Relaxed point defects in SSe5 (P1)

Each is one defect in a periodic cell, named by the atoms that it adds and removes. Nearby atoms may have rearranged, and its site needn't be the most stable one. Unless it was free, the lattice is the bulk crystal's, which may come from another functional.

One interstitial Se atom (S8Se41, charge +3, atomic moments summing to 0.7 μB), loosely relaxed in r2SCAN+rVV10:
49
Lattice="9.5872 4.47 -3.9436 -1.0446 -11.9115 -0.0865 0.8995 1.3427 -11.9717" pbc="T T T"
Se 3.261 -2.799 -13.174
Se 7.17 3.132 -13.119
Se 5.498 -5.496 -12.722
Se 9.403 0.453 -12.721
Se 2.748 0.462 -12.499
S 5.269 -3.286 -12.374
S 1.454 -9.243 -12.314
S 9.193 2.65 -12.348
Se 8.847 -6.009 -11.909
Se 1.899 -5.936 -11.903
Se 5.918 -0.001 -11.705
Se 8.625 -3.658 -11.525
Se 1.774 -3.576 -11.517
Se 5.787 2.346 -11.368
Se 4.039 -6.372 -11.059
Se 8.119 -0.416 -10.95
Se 1.363 -0.41 -10.806
Se 6.51 -4.965 -9.51
Se 0.451 -7.328 -9.297
Se 7.284 -7.149 -9.171
Se 4.243 -1.662 -9.227
Se 3.804 1.954 -8.742
S 2.47 -7.772 -8.5
S 6.272 -1.698 -8.34
Se 2.953 -4.554 -7.659
Se 6.999 1.658 -7.686
Se 6.649 -3.706 -7.451
Se 2.819 -2.166 -7.453
Se 5.83 -7.948 -7.374
Se 2.462 1.03 -7.036
Se 9.169 1.202 -6.845
Se 4.684 -5.068 -6.17
Se 1.273 -5.828 -5.364
Se 5.154 0.314 -5.203
Se 8.146 -5.682 -5.141
Se 3.681 -8.532 -4.808
Se 0.805 -2.343 -4.709
Se 7.409 -2.33 -4.603
S 3.271 -6.259 -4.481
S 1.181 -0.23 -4.261
S 7.136 -0.124 -4.333
Se 0.267 -8.906 -3.807
Se 3.897 -2.804 -3.757
Se 7.898 3.073 -3.693
Se 0.017 -6.556 -3.514
Se 6.642 -6.486 -3.497
Se 3.739 -0.446 -3.367
Se 2.42 -9.202 -2.94
Se 6.056 -3.185 -2.873

One interstitial Se atom (S8Se41, charge -1, atomic moments summing to 0.7 μB), loosely relaxed in r2SCAN+rVV10:
49
Lattice="9.5872 4.47 -3.9436 -1.0446 -11.9115 -0.0865 0.8995 1.3427 -11.9717" pbc="T T T"
Se 7.189 -1.784 -14.806
S 5.275 -3.851 -13.181
Se 7.248 2.81 -13.127
Se 5.694 -6.075 -12.935
Se 2.775 0.414 -12.566
Se 9.487 0.268 -12.497
S 1.571 -9.163 -12.361
S 9.248 2.513 -12.272
Se 2.18 -5.84 -11.764
Se 8.696 -6.046 -11.713
Se 8.499 -3.661 -11.578
Se 5.881 -0.129 -11.521
Se 1.98 -3.445 -11.412
Se 5.803 2.284 -11.344
Se 5.434 -3.115 -11.209
Se 4.328 -6.384 -11.007
Se 8.115 -0.506 -10.75
Se 1.453 -0.237 -10.747
Se 0.464 -7.361 -9.25
Se 7.087 -7.2 -9.08
Se 4.289 -1.266 -8.862
Se 3.702 1.98 -8.444
S 2.454 -7.716 -8.342
Se 6.578 -3.912 -8.274
S 6.296 -1.686 -8.022
Se 6.817 1.536 -7.75
Se 3.084 -4.443 -7.603
Se 5.653 -8.051 -7.405
Se 2.819 -2.101 -7.209
Se 2.325 1.109 -6.729
Se 9.04 1.111 -6.737
Se 5.212 -4.804 -6.593
Se 8.257 -5.61 -5.16
Se 1.388 -5.681 -5.142
Se 5.344 0.362 -5.125
Se 3.692 -8.319 -4.644
Se 7.615 -2.282 -4.572
Se 0.796 -2.435 -4.515
S 3.388 -6.129 -4.302
S 7.357 -0.065 -4.292
S 0.543 -0.233 -4.204
Se 0.187 -8.844 -3.781
Se 4.094 -2.762 -3.665
Se 7.979 3.212 -3.601
Se -0.021 -6.491 -3.418
Se 6.767 -6.329 -3.449
Se 3.903 -0.424 -3.368
Se 2.345 -9.182 -2.897
Se 1.816 -3.81 -1.401

One interstitial Se atom (S8Se41, charge -3, atomic moments summing to 0.7 μB), loosely relaxed in r2SCAN+rVV10:
49
Lattice="9.5872 4.47 -3.9436 -1.0446 -11.9115 -0.0865 0.8995 1.3427 -11.9717" pbc="T T T"
Se 7.038 -1.785 -14.565
Se 7.112 0.251 -13.657
Se 5.448 -5.554 -12.565
S 1.698 -9.434 -12.443
Se 7.525 2.947 -12.39
S 5.141 -3.356 -12.283
S 9.744 2.726 -12.186
Se 1.804 -6 -11.873
Se 8.742 -5.901 -11.608
Se 1.713 -3.64 -11.509
Se 8.603 -3.487 -11.356
Se 5.447 -0.036 -11.377
Se 5.079 2.223 -11.285
Se 1.366 -0.498 -10.993
Se 4.004 -6.431 -10.916
Se 8.739 -0.434 -10.591
Se 0.357 -7.315 -9.262
Se 7.002 -7.239 -9.211
Se 4.314 -1.19 -9.148
Se 6.472 -4.008 -8.618
Se 3.653 1.944 -8.577
S 2.38 -7.733 -8.466
Se 0.389 -4.005 -8.386
S 6.346 -1.789 -8.437
Se 6.795 1.551 -7.772
Se 5.587 -7.978 -7.464
Se 3.021 -4.39 -7.475
Se 3.127 -2.118 -7.115
Se 8.956 1.17 -6.875
Se 5.472 -4.923 -6.675
Se 2.364 1.229 -6.688
Se 1.437 -5.602 -5.258
Se 7.826 -5.519 -5.253
Se 5.265 0.172 -5.309
Se 7.703 -2.375 -5.012
Se 0.722 -2.404 -4.66
Se 3.71 -8.349 -4.608
S 7.339 -0.273 -4.488
S 3.561 -6.183 -4.268
S 0.457 -0.212 -4.317
Se 3.959 -2.992 -3.88
Se 0.173 -8.809 -3.767
Se 3.766 -0.679 -3.67
Se -0.041 -6.47 -3.46
Se 7.797 3.139 -3.532
Se 6.798 -6.416 -3.364
Se 2.338 -9.312 -2.915
Se 2.293 -4.285 -1.259
Se 1.543 -0.927 -0.957

One interstitial Se atom (S8Se41, charge -5, atomic moments summing to 0.7 μB), loosely relaxed in r2SCAN+rVV10:
49
Lattice="9.5872 4.47 -3.9436 -1.0446 -11.9115 -0.0865 0.8995 1.3427 -11.9717" pbc="T T T"
Se 7.007 -1.825 -14.344
Se 7.116 0.279 -13.574
Se 5.418 -5.671 -12.531
S 1.749 -9.453 -12.383
Se 7.53 2.966 -12.406
S 5.087 -3.475 -12.251
S 9.735 2.784 -12.274
Se 1.592 -6.015 -11.937
Se 8.733 -5.878 -11.601
Se 1.66 -3.653 -11.563
Se 8.589 -3.455 -11.334
Se 5.425 -0.158 -11.282
Se 5.04 2.12 -11.188
Se 1.442 -0.536 -10.991
Se 3.913 -6.542 -10.938
Se 8.821 -0.408 -10.656
Se 0.339 -7.313 -9.272
Se 6.999 -7.19 -9.229
Se 4.286 -1.128 -9.161
Se 6.463 -3.946 -8.642
Se 3.605 1.916 -8.578
S 2.349 -7.747 -8.46
Se 0.443 -3.931 -8.491
S 6.277 -1.747 -8.359
Se 6.797 1.579 -7.795
Se 5.587 -7.95 -7.466
Se 3.126 -4.42 -7.549
Se 3.02 -2.196 -6.909
Se 8.941 1.193 -6.893
Se 5.421 -4.903 -6.723
Se 2.338 1.184 -6.658
Se 1.395 -5.613 -5.314
Se 7.955 -5.434 -5.28
Se 5.311 0.186 -5.3
Se 7.711 -2.435 -5.005
Se 0.738 -2.4 -4.704
Se 3.772 -8.306 -4.592
S 7.328 -0.228 -4.542
S 0.447 -0.216 -4.322
S 3.568 -6.153 -4.236
Se 4.067 -2.97 -3.924
Se 0.199 -8.778 -3.823
Se 3.776 -0.713 -3.58
Se 7.891 3.216 -3.555
Se -0.039 -6.438 -3.501
Se 6.894 -6.357 -3.395
Se 2.346 -9.289 -2.933
Se 2.292 -4.348 -1.295
Se 1.58 -0.91 -1.001

One interstitial S atom (S9Se40, charge +2), loosely relaxed in r2SCAN+rVV10:
49
Lattice="9.5872 4.47 -3.9436 -1.0446 -11.9115 -0.0865 0.8995 1.3427 -11.9717" pbc="T T T"
S 7.648 -4.102 -14.546
Se 3.183 -2.803 -12.954
Se 7.124 3.153 -12.948
Se 2.731 0.507 -12.65
S 1.452 -9.165 -12.6
Se 5.484 -5.435 -12.517
Se 9.359 0.471 -12.487
S 5.202 -3.232 -12.163
S 9.151 2.686 -12.19
Se 8.758 -5.921 -11.657
Se 1.993 -5.93 -11.56
Se 5.881 0.024 -11.593
Se 8.585 -3.57 -11.261
Se 1.79 -3.591 -11.214
Se 5.69 2.376 -11.247
Se 1.472 -0.017 -10.756
Se 4.186 -6.294 -10.747
Se 8.043 -0.373 -10.723
Se 7.224 -7.352 -9.13
Se 4.264 -1.326 -9.107
Se 0.552 -7.249 -8.948
Se 6.51 -3.955 -8.547
Se 3.797 2.016 -8.428
S 6.259 -1.749 -8.244
S 2.531 -7.694 -8.097
Se 2.94 -4.443 -7.688
Se 6.981 1.497 -7.575
Se 5.798 -8.051 -7.371
Se 2.794 -2.078 -7.412
Se 5.125 -4.793 -6.837
Se 2.392 1.09 -6.787
Se 9.144 1.071 -6.722
Se 8.482 -5.517 -5.917
Se 1.363 -5.783 -5.117
Se 5.213 0.129 -5.12
Se 0.856 -2.609 -4.658
Se 3.652 -8.392 -4.563
Se 7.443 -2.542 -4.645
Se 6.521 -6.681 -4.473
S 0.7 -0.387 -4.315
S 7.207 -0.391 -4.267
S 3.335 -6.192 -4.245
Se 0.308 -8.827 -3.799
Se 3.479 -2.961 -3.788
Se 7.943 3.065 -3.501
Se -0.066 -6.475 -3.342
Se 3.888 -0.7 -3.336
Se 2.404 -9.269 -2.777
Se 5.989 -3.424 -2.841

One interstitial S atom (S9Se40, charge +4), loosely relaxed in r2SCAN+rVV10:
49
Lattice="9.5872 4.47 -3.9436 -1.0446 -11.9115 -0.0865 0.8995 1.3427 -11.9717" pbc="T T T"
Se 3.152 -2.941 -13.118
Se 7.049 3.025 -13.147
Se 5.389 -5.576 -12.745
Se 9.405 0.462 -12.664
Se 2.652 0.273 -12.522
S 1.426 -9.411 -12.401
S 5.19 -3.414 -12.353
S 9.031 2.606 -12.254
Se 1.907 -6.111 -11.844
Se 5.73 -0.072 -11.766
Se 8.61 -5.85 -11.68
Se 1.732 -3.757 -11.449
Se 5.658 2.279 -11.394
Se 8.362 -2.823 -11.319
Se 4.058 -6.448 -10.965
Se 7.997 -0.389 -10.881
Se 1.298 -0.53 -10.751
S 7.198 -6.798 -10.316
Se 4.172 -1.285 -9.256
Se 0.289 -7.128 -9.194
Se 6.475 -3.902 -8.628
Se 3.423 2.091 -8.626
S 6.194 -1.722 -8.431
S 2.239 -7.638 -8.297
Se 7.562 -6.881 -8.031
Se 7.2 1.581 -7.905
Se 2.894 -4.377 -7.733
Se 5.581 -8.02 -7.633
Se 2.788 -2.002 -7.5
Se 5.046 -4.837 -6.963
Se 2.305 1.156 -6.811
Se 9.203 1.315 -6.771
Se 5.267 0.153 -5.428
Se 1.414 -5.796 -5.168
Se 8.077 -5.791 -5.119
Se 3.674 -8.45 -4.768
Se 7.471 -2.485 -4.773
Se 1.172 -2.556 -4.554
S 7.199 -0.275 -4.494
S 3.441 -6.255 -4.39
S 1.813 -0.48 -4.057
Se 0.191 -8.886 -3.797
Se 4.037 -3.125 -3.734
Se 7.844 2.996 -3.648
Se 3.987 -0.707 -3.458
Se 0.038 -6.567 -3.417
Se 6.661 -6.579 -3.401
Se 2.373 -9.36 -3.015
Se 6.255 -3.262 -2.929

One interstitial S atom (S9Se40, charge -2), relaxed in r2SCAN+rVV10:
49
Lattice="9.5872 4.47 -3.9436 -1.0446 -11.9115 -0.0865 0.8995 1.3427 -11.9717" pbc="T T T"
Se 7.159 -1.83 -14.82
S 5.286 -3.909 -13.165
Se 7.195 2.765 -13.088
Se 5.807 -6.032 -12.824
Se 9.46 0.248 -12.481
Se 2.728 0.369 -12.53
S 1.546 -9.117 -12.364
S 9.196 2.487 -12.231
Se 2.229 -5.802 -11.776
Se 8.67 -6.053 -11.66
Se 8.469 -3.649 -11.563
Se 5.837 -0.273 -11.557
Se 1.85 -3.449 -11.367
S 5.397 -3.063 -11.357
Se 5.745 2.185 -11.341
Se 4.336 -6.355 -10.931
Se 8.078 -0.571 -10.763
Se 1.39 -0.177 -10.686
Se 0.442 -7.379 -9.236
Se 7.067 -7.236 -9.057
Se 4.243 -1.298 -8.943
Se 3.686 1.967 -8.46
Se 6.533 -3.937 -8.385
S 2.439 -7.735 -8.336
S 6.252 -1.724 -8.102
Se 6.819 1.467 -7.752
Se 3.059 -4.446 -7.597
Se 5.648 -8.124 -7.389
Se 2.816 -2.092 -7.225
Se 2.34 1.108 -6.72
Se 5.211 -4.803 -6.647
Se 9.091 1.118 -6.639
Se 8.227 -5.62 -5.171
Se 1.384 -5.668 -5.127
Se 5.313 0.355 -5.143
Se 3.674 -8.319 -4.625
Se 7.556 -2.314 -4.595
Se 0.795 -2.444 -4.466
S 3.39 -6.126 -4.295
S 7.323 -0.091 -4.304
S 0.536 -0.24 -4.185
Se 0.176 -8.815 -3.765
Se 4.044 -2.773 -3.636
Se 7.927 3.223 -3.556
Se 6.722 -6.304 -3.451
Se -0.024 -6.455 -3.386
Se 3.883 -0.434 -3.361
Se 2.327 -9.171 -2.863
Se 1.796 -3.692 -1.267

One interstitial S atom (S9Se40, charge -4), loosely relaxed in r2SCAN+rVV10:
49
Lattice="9.5872 4.47 -3.9436 -1.0446 -11.9115 -0.0865 0.8995 1.3427 -11.9717" pbc="T T T"
Se 7.214 2.922 -13.136
S 5.265 -3.804 -13.021
Se 5.819 -5.924 -12.783
Se 9.483 0.324 -12.458
Se 2.671 0.36 -12.418
S 1.505 -9.182 -12.241
S 9.199 2.558 -12.211
Se 2.22 -5.839 -11.811
Se 8.643 -5.929 -11.584
Se 5.822 -0.145 -11.557
Se 8.415 -3.505 -11.534
Se 1.802 -3.488 -11.41
Se 5.757 2.257 -11.381
S 5.419 -3.004 -11.191
Se 4.324 -6.357 -10.925
Se 8.06 -0.514 -10.76
Se 1.422 -0.379 -10.555
Se 0.487 -7.293 -9.182
Se 3.772 -0.887 -9.161
Se 7.049 -7.311 -9.087
Se 6.857 -3.939 -8.428
Se 3.648 1.92 -8.433
S 2.485 -7.637 -8.328
S 6.546 -1.849 -8.212
Se 6.795 1.386 -7.787
Se 3.307 -4.344 -7.74
Se 5.635 -8.2 -7.419
Se 2.862 -2.003 -7.332
Se 5.372 -4.852 -6.723
Se 9.075 1.098 -6.694
Se 2.291 1.295 -6.626
Se 5.275 0.266 -5.208
Se 1.41 -5.706 -5.148
Se 8.184 -5.669 -5.053
Se 3.61 -8.406 -4.607
Se 7.518 -2.382 -4.628
Se 0.788 -2.482 -4.512
S 7.285 -0.16 -4.361
S 3.42 -6.192 -4.338
S 0.518 -0.276 -4.21
Se 4.011 -2.835 -3.678
Se 7.856 3.082 -3.664
Se -0.011 -8.798 -3.612
Se 6.661 -6.496 -3.414
Se 3.869 -0.45 -3.39
Se 0.087 -6.493 -3.33
Se 6.21 -3.228 -2.866
Se 2.498 -9.358 -2.778
Se 1.764 -3.72 -1.288

One interstitial S atom (S9Se40, charge -1, atomic moments summing to 0.7 μB), loosely relaxed in r2SCAN+rVV10:
49
Lattice="9.5872 4.47 -3.9436 -1.0446 -11.9115 -0.0865 0.8995 1.3427 -11.9717" pbc="T T T"
Se 7.16 -1.819 -14.819
S 5.307 -3.711 -13.052
Se 7.227 2.861 -13.114
Se 5.651 -5.981 -12.89
Se 2.746 0.393 -12.568
Se 9.454 0.285 -12.492
S 1.534 -9.207 -12.349
S 9.224 2.528 -12.261
Se 8.687 -6.044 -11.689
Se 2.139 -5.859 -11.735
Se 8.522 -3.663 -11.521
Se 5.863 -0.094 -11.516
Se 1.929 -3.473 -11.42
Se 5.794 2.292 -11.324
S 5.407 -3.063 -11.227
Se 4.31 -6.321 -10.975
Se 1.43 -0.294 -10.755
Se 8.092 -0.49 -10.738
Se 0.432 -7.373 -9.227
Se 7.066 -7.226 -9.073
Se 4.256 -1.288 -8.88
Se 3.68 1.957 -8.46
S 2.438 -7.741 -8.344
Se 6.547 -3.943 -8.32
S 6.267 -1.719 -8.056
Se 6.795 1.519 -7.732
Se 3.057 -4.461 -7.598
Se 5.633 -8.068 -7.393
Se 2.805 -2.116 -7.21
Se 2.319 1.094 -6.729
Se 9.029 1.083 -6.729
Se 5.198 -4.812 -6.615
Se 1.38 -5.706 -5.123
Se 8.218 -5.647 -5.145
Se 5.317 0.347 -5.118
Se 3.678 -8.327 -4.605
Se 7.585 -2.307 -4.583
Se 0.772 -2.46 -4.516
S 3.376 -6.135 -4.261
S 7.33 -0.093 -4.29
S 0.525 -0.257 -4.205
Se 0.163 -8.871 -3.764
Se 4.066 -2.781 -3.68
Se 7.953 3.177 -3.596
Se -0.053 -6.517 -3.417
Se 6.743 -6.368 -3.423
Se 3.883 -0.446 -3.36
Se 2.323 -9.199 -2.873
Se 1.816 -3.882 -1.416

One interstitial S atom (S9Se40, charge -3, atomic moments summing to 0.6 μB), relaxed in r2SCAN+rVV10:
49
Lattice="9.5872 4.47 -3.9436 -1.0446 -11.9115 -0.0865 0.8995 1.3427 -11.9717" pbc="T T T"
S 5.302 -3.83 -13.119
Se 7.218 2.862 -13.089
Se 5.808 -5.957 -12.8
Se 2.722 0.347 -12.458
Se 9.463 0.294 -12.456
S 1.54 -9.178 -12.295
S 9.209 2.538 -12.213
Se 2.199 -5.837 -11.788
Se 8.649 -5.982 -11.605
Se 8.453 -3.57 -11.523
Se 5.825 -0.175 -11.534
Se 1.808 -3.481 -11.411
S 5.383 -2.993 -11.307
Se 5.764 2.254 -11.335
Se 4.32 -6.312 -10.923
Se 8.071 -0.515 -10.735
Se 1.477 -0.339 -10.587
Se 0.455 -7.329 -9.2
Se 7.053 -7.278 -9.054
Se 3.96 -1.085 -9.103
Se 6.657 -3.896 -8.403
Se 3.652 1.941 -8.442
S 2.454 -7.704 -8.328
S 6.399 -1.75 -8.157
Se 6.778 1.42 -7.773
Se 3.146 -4.411 -7.679
Se 5.629 -8.17 -7.395
Se 2.822 -2.049 -7.313
Se 5.27 -4.804 -6.703
Se 9.075 1.083 -6.672
Se 2.305 1.191 -6.665
Se 5.287 0.317 -5.181
Se 1.435 -5.697 -5.148
Se 8.222 -5.683 -5.113
Se 3.674 -8.362 -4.607
Se 7.523 -2.35 -4.644
Se 0.785 -2.477 -4.489
S 3.44 -6.158 -4.308
S 7.298 -0.135 -4.343
S 0.519 -0.273 -4.184
Se 0.146 -8.819 -3.69
Se 4.033 -2.804 -3.66
Se 7.938 3.126 -3.578
Se 0.037 -6.457 -3.395
Se 6.726 -6.441 -3.417
Se 3.886 -0.462 -3.368
Se 6.245 -3.222 -2.875
Se 2.358 -9.22 -2.844
Se 1.758 -3.734 -1.306

Se in place of one S atom (S7Se41, charge -2), loosely relaxed in r2SCAN+rVV10:
48
Lattice="9.5872 4.47 -3.9436 -1.0446 -11.9115 -0.0865 0.8995 1.3427 -11.9717" pbc="T T T"
Se 6.761 3.386 -13.337
Se 3.308 -2.843 -13.119
Se 5.528 -5.557 -12.621
Se 2.718 0.435 -12.554
Se 9.617 0.528 -12.544
S 1.435 -9.269 -12.371
S 5.318 -3.268 -12.302
Se 9.42 2.817 -12.219
Se 6.015 0.065 -11.763
Se 8.751 -6.041 -11.703
Se 2.024 -5.945 -11.704
Se 8.571 -3.653 -11.399
Se 1.852 -3.578 -11.387
Se 5.768 2.417 -11.435
Se 8.17 -0.38 -10.892
Se 4.191 -6.292 -10.83
Se 1.352 -0.466 -10.755
Se 0.371 -7.355 -9.196
Se 7.053 -7.303 -9.184
Se 4.264 -1.297 -9.192
Se 6.457 -3.995 -8.577
Se 3.698 1.946 -8.588
S 2.399 -7.748 -8.379
S 6.305 -1.784 -8.388
Se 6.875 1.506 -7.652
Se 3.003 -4.427 -7.603
Se 5.66 -8.021 -7.422
Se 2.964 -2.1 -7.381
Se 5.277 -4.903 -6.755
Se 2.398 1.108 -6.813
Se 9.047 1.146 -6.789
Se 8.147 -5.661 -5.263
Se 1.324 -5.813 -5.087
Se 5.258 0.225 -5.102
Se 0.77 -2.482 -4.622
Se 7.523 -2.407 -4.605
Se 3.612 -8.454 -4.531
S 0.532 -0.267 -4.329
S 7.267 -0.199 -4.268
S 3.335 -6.248 -4.242
Se 0.037 -9.04 -3.85
Se 4.003 -2.897 -3.722
Se 7.89 3.117 -3.654
Se -0.125 -6.733 -3.451
Se 6.697 -6.454 -3.464
Se 3.818 -0.504 -3.362
Se 6.176 -3.255 -2.859
Se 2.528 -9.418 -2.665

Se in place of one S atom (S7Se41, charge -4), loosely relaxed in r2SCAN+rVV10:
48
Lattice="9.5872 4.47 -3.9436 -1.0446 -11.9115 -0.0865 0.8995 1.3427 -11.9717" pbc="T T T"
Se 7.458 -2.159 -14.635
Se 6.812 3.317 -13.323
Se 3.232 -2.911 -13.041
Se 5.493 -5.592 -12.518
Se 2.678 0.328 -12.513
Se 9.567 0.653 -12.51
S 1.414 -9.351 -12.405
S 5.242 -3.353 -12.214
Se 9.34 2.932 -11.983
Se 1.951 -6.105 -11.806
Se 6.017 0.019 -11.818
Se 8.797 -5.895 -11.737
Se 8.613 -3.524 -11.471
Se 5.696 2.372 -11.466
Se 1.766 -3.793 -11.387
Se 8.159 -0.335 -10.89
Se 4.264 -6.479 -10.676
Se 1.29 -0.47 -10.701
Se 0.342 -7.17 -9.363
Se 6.629 -6.984 -9.385
Se 4.343 -1.272 -9.181
Se 6.421 -4.064 -8.626
Se 3.778 2.118 -8.575
S 6.375 -1.777 -8.397
S 2.462 -7.617 -8.348
Se 7.031 1.631 -7.676
Se 2.963 -4.353 -7.589
Se 5.755 -7.911 -7.425
Se 2.973 -1.987 -7.409
Se 2.441 1.196 -6.858
Se 5.173 -4.772 -6.763
Se 9.157 1.139 -6.814
Se 8.144 -5.759 -5.295
Se 5.211 0.207 -5.151
Se 1.317 -5.878 -5.091
Se 0.91 -2.344 -4.695
Se 3.63 -8.489 -4.557
Se 7.409 -2.513 -4.603
S 3.338 -6.278 -4.264
S 0.945 -0.291 -4.301
S 7.195 -0.306 -4.312
Se 0.03 -9.092 -3.86
Se 3.66 -2.876 -3.724
Se 7.844 3.068 -3.63
Se 6.681 -6.426 -3.463
Se -0.099 -6.797 -3.436
Se 3.825 -0.639 -3.342
Se 2.591 -9.436 -2.671

Se in place of one S atom (S7Se41, charge -1, atomic moments summing to 0.6 μB), loosely relaxed in r2SCAN+rVV10:
48
Lattice="9.5872 4.47 -3.9436 -1.0446 -11.9115 -0.0865 0.8995 1.3427 -11.9717" pbc="T T T"
Se 3.294 -2.828 -13.123
Se 7.144 3.257 -13.083
Se 5.555 -5.471 -12.591
Se 2.721 0.462 -12.589
Se 9.502 0.307 -12.526
S 1.428 -9.248 -12.365
S 5.313 -3.23 -12.3
Se 9.336 2.91 -12.255
Se 8.698 -6.12 -11.714
Se 2.04 -5.951 -11.715
Se 5.952 0.048 -11.656
Se 1.839 -3.599 -11.404
Se 8.57 -3.594 -11.399
Se 5.761 2.424 -11.36
Se 4.207 -6.273 -10.838
Se 1.365 -0.41 -10.828
Se 8.106 -0.439 -10.814
Se 0.397 -7.391 -9.183
Se 7.097 -7.291 -9.164
Se 4.261 -1.379 -9.148
Se 6.509 -4.004 -8.6
Se 3.712 1.884 -8.564
S 2.417 -7.794 -8.382
S 6.267 -1.801 -8.308
Se 2.949 -4.512 -7.697
Se 6.889 1.497 -7.66
Se 5.675 -8.056 -7.425
Se 2.84 -2.125 -7.403
Se 5.168 -4.858 -6.848
Se 2.344 1.033 -6.841
Se 9.065 1.127 -6.784
Se 1.376 -5.759 -5.166
Se 8.101 -5.671 -5.176
Se 5.253 0.228 -5.128
Se 3.632 -8.399 -4.646
Se 0.803 -2.486 -4.601
Se 7.512 -2.406 -4.595
S 3.387 -6.196 -4.328
S 0.559 -0.281 -4.288
S 7.26 -0.2 -4.28
Se 0.147 -8.898 -3.779
Se 4.021 -2.901 -3.71
Se 7.896 3.103 -3.697
Se -0.04 -6.551 -3.43
Se 6.686 -6.464 -3.441
Se 3.841 -0.546 -3.385
Se 2.317 -9.26 -2.881
Se 6.192 -3.253 -2.831

S in place of one Se atom (S9Se39, charge -2), loosely relaxed in r2SCAN+rVV10:
48
Lattice="9.5872 4.47 -3.9436 -1.0446 -11.9115 -0.0865 0.8995 1.3427 -11.9717" pbc="T T T"
Se 7.184 -2.045 -14.637
Se 9.57 -2.484 -13.323
Se 7.216 3.132 -13.118
Se 5.587 -5.377 -12.607
Se 9.406 0.39 -12.558
Se 2.731 0.456 -12.58
S 1.413 -9.245 -12.335
S 5.318 -3.205 -12.276
S 9.214 2.728 -12.283
Se 2.04 -5.926 -11.766
Se 8.951 -5.845 -11.763
Se 5.894 0.051 -11.632
Se 1.875 -3.583 -11.459
Se 8.674 -3.498 -11.411
Se 5.72 2.424 -11.414
Se 4.223 -6.342 -10.927
Se 1.399 -0.406 -10.833
Se 8.057 -0.261 -10.746
Se 7.045 -7.271 -9.171
S 4.27 -1.498 -9.03
Se 6.506 -4.012 -8.599
Se 3.947 1.951 -8.629
S 2.741 -7.879 -8.501
S 6.157 -1.795 -8.299
Se 3.024 -4.525 -7.724
Se 6.635 1.539 -7.602
Se 5.699 -8.117 -7.367
Se 2.889 -2.16 -7.413
Se 5.199 -4.854 -6.83
Se 2.516 1.046 -6.849
Se 9.362 0.947 -6.648
Se 1.371 -5.821 -5.215
Se 8.092 -5.684 -5.14
Se 5.22 0.194 -5.017
Se 3.634 -8.434 -4.628
Se 0.716 -2.534 -4.607
Se 7.478 -2.461 -4.493
S 3.381 -6.215 -4.367
S 0.509 -0.322 -4.341
S 7.238 -0.258 -4.202
Se 0.105 -8.899 -3.745
Se 3.936 -3.005 -3.736
Se 7.916 3.074 -3.669
Se -0.059 -6.459 -3.448
Se 6.658 -6.466 -3.418
Se 3.77 -0.685 -3.357
Se 2.271 -9.243 -2.877
Se 2.34 -4.089 -1.293

S in place of one Se atom (S9Se39, charge -4), relaxed in r2SCAN+rVV10:
48
Lattice="9.5872 4.47 -3.9436 -1.0446 -11.9115 -0.0865 0.8995 1.3427 -11.9717" pbc="T T T"
Se 7.551 -2.144 -14.541
Se 7.139 3.1 -13.104
Se 2.71 0.401 -12.663
Se 9.4 0.435 -12.551
Se 5.467 -5.478 -12.494
S 1.418 -9.282 -12.415
S 5.275 -3.28 -12.363
S 9.157 2.694 -12.284
Se 8.695 -6.057 -11.86
Se 1.903 -5.911 -11.656
Se 5.883 -0.001 -11.654
Se 8.505 -3.746 -11.506
Se 1.9 -3.568 -11.489
Se 5.72 2.378 -11.349
Se 1.4 -0.404 -10.873
Se 4.153 -6.412 -10.751
Se 8.048 -0.354 -10.782
Se 7.138 -7.158 -9.372
Se 0.153 -7.168 -9.295
S 4.281 -1.458 -9.006
Se 6.507 -4.038 -8.683
Se 3.813 1.994 -8.432
S 6.179 -1.8 -8.337
S 2.541 -7.805 -8.1
Se 3.008 -4.484 -7.725
Se 6.752 1.581 -7.628
Se 5.727 -7.998 -7.545
Se 2.924 -2.037 -7.339
Se 5.196 -4.853 -6.901
Se 9.047 1.06 -6.713
Se 2.886 0.84 -6.56
Se 1.363 -5.801 -5.204
Se 8.078 -5.718 -5.16
Se 5.083 0.312 -5.233
Se 3.641 -8.442 -4.65
Se 0.737 -2.483 -4.538
S 3.38 -6.199 -4.367
Se 7.619 -2.352 -4.43
S 0.57 -0.282 -4.402
S 7.394 -0.223 -4.04
Se 0.129 -8.905 -3.789
Se 3.99 -3.034 -3.839
Se 7.898 3.069 -3.669
Se -0.064 -6.521 -3.455
Se 3.798 -0.72 -3.518
Se 6.708 -6.422 -3.363
Se 2.286 -9.255 -2.891
Se 2.391 -4.091 -1.349

S in place of one Se atom (S9Se39, charge -6), loosely relaxed in r2SCAN+rVV10:
48
Lattice="9.5872 4.47 -3.9436 -1.0446 -11.9115 -0.0865 0.8995 1.3427 -11.9717" pbc="T T T"
Se 7.187 3.18 -13.273
Se 3.199 -3.023 -13.106
Se 5.54 -5.618 -12.558
Se 9.324 0.408 -12.5
Se 2.783 0.498 -12.432
S 9.19 2.614 -12.372
S 5.203 -3.391 -12.268
S 1.533 -9.283 -12.132
Se 1.712 -6.128 -11.753
Se 8.721 -5.973 -11.695
Se 5.73 0.031 -11.631
Se 1.763 -3.843 -11.367
Se 8.53 -3.629 -11.353
Se 5.8 2.427 -11.434
Se 7.993 -0.454 -10.738
Se 4.7 -6.582 -10.61
Se 1.768 -0.619 -10.594
Se 7.024 -7.127 -9.326
Se 3.939 -1.167 -9.286
Se 0.377 -7.296 -9.195
Se 3.674 1.936 -8.522
Se 6.661 -3.852 -8.412
S 2.375 -7.728 -8.342
S 6.415 -1.741 -8.008
Se 3.006 -4.537 -7.945
Se 6.927 1.568 -7.727
Se 5.743 -7.932 -7.482
Se 2.763 -2.246 -7.533
Se 9.121 1.215 -6.883
Se 2.403 1.073 -6.704
Se 5.638 -5.01 -6.588
Se 1.427 -5.658 -5.359
Se 7.808 -5.608 -5.273
Se 5.008 0.405 -5.253
Se 7.43 -2.383 -4.665
Se 3.533 -8.419 -4.577
Se 0.908 -2.328 -4.63
S 3.415 -6.181 -4.45
S 7.385 -0.266 -4.399
S 0.717 -0.164 -4.252
Se 7.854 2.969 -3.803
Se -0.032 -8.77 -3.662
Se 4.129 -2.835 -3.651
Se 6.601 -6.637 -3.522
Se 0.032 -6.434 -3.527
Se 3.927 -0.438 -3.37
S 6.19 -3.197 -2.935
Se 2.292 -9.26 -2.751
